Relaxed surfaces of GeSi2N4 (P63/m)

Miller indices refer to the conventional cell with roughly a = 13.4 Å, c = 3.0 Å. A slab's termination, or an adsorbate's site, needn't be the most stable one. Unless it was free, the lattice is the bulk crystal's, which may come from another functional.

A (10-10) slab (6 Ge, 24 N and 12 Si atoms), relaxed in r2SCAN with the first 18 atoms held:
42
Lattice="2.964 0 0 0 13.4199 0 0 0 25.2494" pbc="T T F"
Si 0.741 12.24 10.421
N 2.223 13.196 10.441
N 2.223 4.799 10.507
N 2.223 8.836 10.879
Si 0.741 9.366 11.648
N 2.223 2.307 11.721
N 0.741 11.099 11.729
Si 2.223 4.01 12.054
N 0.741 4.47 12.893
N 0.741 0.175 13.205
Ge 2.223 1.188 13.165
N 0.741 8.726 13.281
Ge 0.741 11.791 13.42
Si 2.223 8.23 14.099
N 2.223 6.495 14.189
Si 0.741 5.564 14.264
N 2.223 11.319 14.317
N 2.223 2.277 14.62
N 2.223 2.554 7.046
Si 0.741 2.786 7.807
N 0.741 4.474 8.089
N 2.223 8.86 8.051
Si 2.223 10.337 8.661
N 0.741 11.196 8.997
N 0.741 1.879 9.341
Si 2.223 7.809 9.364
N 0.741 6.91 9.491
Si 0.741 5.2 9.648
Si 2.223 1.524 10.154
Ge 0.741 2.858 15.449
N 0.741 4.635 15.707
N 2.223 8.826 15.716
Ge 2.223 10.708 16.064
Si 2.223 7.523 16.74
N 0.741 11.182 16.949
N 0.741 1.853 17.061
N 0.741 6.896 17.24
Si 0.741 5.011 17.486
Ge 2.223 1.07 17.669
N 2.223 4.627 18.102
N 2.223 13.072 18.663
Ge 0.741 11.829 18.89
